Relaxed surfaces of Ge2Te (Cmcm)

Miller indices refer to the conventional cell with roughly a = 4.1 Å, b = 20.7 Å, c = 4.0 Å. A slab's termination, or an adsorbate's site, needn't be the most stable one. Unless it was free, the lattice is the bulk crystal's, which may come from another functional.

A (010) slab (8 Ge and 4 Te atoms), relaxed in r2SCAN+rVV10:
12
Lattice="3.9662 0 0 0 4.1265 0 0 0 32.0175" pbc="T T F"
Te 2.975 0 7.14
Ge 0.992 0 8.815
Ge 0.992 2.063 10.195
Ge 2.975 2.063 11.627
Ge 2.975 0 13.008
Te 0.992 0 14.699
Te 2.975 2.063 17.319
Ge 0.992 2.063 19.009
Ge 0.992 0 20.39
Ge 2.975 0 21.822
Ge 2.975 2.063 23.203
Te 0.992 2.063 24.878
